Relaxed structures from a DFT study of gaseous Ta(CF3)F4; name: tetrafluoro(trifluoromethyl)tantalum

They can include metastable forms and fragments. An ion may have rearranged or come apart. Learned potentials proposed many of the starting structures.

The neutral form of Ta(CF3)F4 (1 C, 7 F and 1 Ta atoms, singlet), relaxed in ωB97X-D3(BJ):
9
pbc="F F F"
Ta -0.32 0.214 -0.86
F 1.235 0.591 0.845
C 0.252 -0.446 1.157
F -0.355 -0.061 2.266
F 0.94 -1.543 1.419
F -1.729 -0.425 -1.869
F -1.445 1.346 0.116
F 0.775 -1.218 -1.358
F 0.646 1.542 -1.716

The cation of Ta(CF3)F4 (1 C, 7 F and 1 Ta atoms, charge +1, doublet), relaxed in ωB97X-D3(BJ):
9
pbc="F F F"
Ta -0.423 0.263 -1.358
F 0.615 0.244 0.691
C 0.355 -0.506 1.888
F 0.215 0.325 2.855
F 1.294 -1.371 2.03
F -1.229 0.308 -2.972
F -1.859 0.444 -0.258
F 0.333 -1.389 -1.39
F 0.7 1.683 -1.485

The anion of Ta(CF3)F4 (1 C, 7 F and 1 Ta atoms, charge -1, doublet), relaxed in ωB97X-D3(BJ):
9
pbc="F F F"
Ta 0.031 0.679 -0.778
F 1.165 -0.766 1.652
C -0.02 -0.764 0.949
F -0.972 -0.408 1.878
F -0.266 -2.08 0.692
F -1.634 -0.173 -1.276
F -1.046 2.268 -0.567
F 1.205 -0.631 -1.578
F 1.537 1.875 -0.97

The neutral form of Ta(CF3)F3 (1 C, 6 F and 1 Ta atoms, doublet), relaxed in ωB97X-D3(BJ):
8
pbc="F F F"
Ta -0.566 0.785 0.605
F 1.853 -0.525 -0.635
C 0.524 -0.752 -0.547
F 0.064 -0.907 -1.809
F 0.373 -1.957 0.075
F -2.217 0.047 0.157
F -0.69 2.597 0.148
F 0.659 0.711 2.007

The cation of Ta(CF3)F3 (1 C, 6 F and 1 Ta atoms, charge +1, singlet), relaxed in ωB97X-D3(BJ):
8
pbc="F F F"
Ta -0.722 0.235 0.643
F 2.31 -0.19 -0.749
C 1.073 -0.343 -0.947
F 0.862 -0.847 -2.086
F -1.013 -1.556 0.467
F -2.039 0.659 1.827
F -1.202 1.288 -0.766
F 0.732 0.755 1.611

The anion of Ta(CF3)F3 (1 C, 6 F and 1 Ta atoms, charge -1, singlet), relaxed in ωB97X-D3(BJ):
8
pbc="F F F"
Ta -0.491 1.019 0.373
F 1.806 -1.095 -0.262
C 0.446 -0.956 -0.33
F 0.12 -1.427 -1.573
F -0.037 -1.94 0.54
F -1.987 0.462 -0.662
F -0.784 2.905 0.274
F 0.927 1.032 1.641
